Relaxed structures: P63/mmc Tb(0001) on R-3m Bi2Se3(0001)

4 cells of Tb(0001) on 3 of Bi2Se3(0001), with [2-1-10] along [10-10]; the film is strained by −1.2% and −1.2% in the plane and +1.0% along its normal. The learned potential PET-MAD placed the film on the substrate, for up to three pairs of terminations. DFT then relaxed up to 6 Å on each side of the interface, with the rest of the substrate held and the rest of the film rigid, and the same atoms of each slab alone.

The interface (Bi18Se27Tb20), relaxed in r2SCAN+rVV10:
65
Lattice="0 7.1838 0 -6.2213 -3.5919 0 0 0 56" pbc="T T F"
Se -6.213 -3.585 7.428
Se -4.139 0.007 7.428
Se -2.066 3.599 7.428
Bi -4.141 -2.388 8.967
Bi -6.215 1.204 8.967
Bi -2.067 1.204 8.967
Se -6.216 -1.194 10.904
Se -2.069 -1.194 10.904
Se -4.143 2.398 10.904
Bi -4.148 0 12.823
Bi 0 0 12.823
Bi -2.074 3.592 12.823
Se -4.148 -2.395 14.381
Se -2.074 1.197 14.381
Se 0 4.789 14.381
Se -2.074 -1.197 17.128
Se -4.148 2.395 17.128
Se 0 2.395 17.128
Bi -4.148 0 18.687
Bi 0 0 18.687
Bi -2.074 3.592 18.687
Se -4.148 -2.395 20.622
Se -2.074 1.197 20.622
Se 0 4.789 20.622
Bi -2.074 -1.197 22.558
Bi -4.148 2.395 22.558
Bi 0 2.395 22.558
Se -4.148 0 24.117
Se 0 0 24.117
Se -2.074 3.592 24.117
Se -4.148 -2.395 26.863
Se -2.074 1.197 26.863
Se 0 4.789 26.863
Bi -2.074 -1.197 28.422
Bi -4.148 2.395 28.422
Bi 0 2.395 28.422
Se -4.147 0.019 30.221
Se -6.184 3.543 30.418
Se -2.124 3.611 30.473
Bi -1.406 1.513 32.187
Bi -4.047 3.828 32.669
Bi -5.051 -0.496 32.751
Se -2.162 4.392 34.997
Se -5.646 -2.797 35.142
Se -3.073 0.884 35.083
Tb -3.959 -1.098 36.723
Tb -3.975 2.749 36.848
Tb -1.113 0.823 37.266
Tb -0.825 4.409 37.311
Tb -4.956 0.83 39.88
Tb -5.081 -2.748 39.969
Tb -1.985 -1.003 39.953
Tb -1.987 2.658 39.984
Tb -4.015 -0.957 42.747
Tb -0.905 0.839 42.747
Tb -4.015 2.634 42.747
Tb -0.905 4.43 42.747
Tb -5.048 -2.755 45.633
Tb -1.938 -0.959 45.633
Tb -5.048 0.837 45.633
Tb -1.938 2.633 45.633
Tb -4.012 -0.97 48.396
Tb -0.902 0.826 48.396
Tb -4.012 2.621 48.396
Tb -0.902 4.417 48.396

The strained slab of P63/mmc Tb(0001) alone (Tb20), relaxed in r2SCAN+rVV10:
20
Lattice="0 7.1838 0 -6.2213 -3.5919 0 0 0 25.6" pbc="T T F"
Tb -3.951 -0.963 7.152
Tb -0.84 0.833 7.152
Tb -3.951 2.629 7.152
Tb -0.84 4.425 7.152
Tb -4.987 -2.748 9.915
Tb -1.876 -0.952 9.915
Tb -4.987 0.844 9.915
Tb -1.876 2.64 9.915
Tb -3.953 -0.951 12.8
Tb -0.842 0.845 12.8
Tb -3.953 2.641 12.8
Tb -0.842 4.437 12.8
Tb -4.986 -2.748 15.686
Tb -1.875 -0.952 15.686
Tb -4.986 0.844 15.686
Tb -1.875 2.64 15.686
Tb -3.95 -0.964 18.448
Tb -0.839 0.832 18.448
Tb -3.95 2.628 18.448
Tb -0.839 4.424 18.448
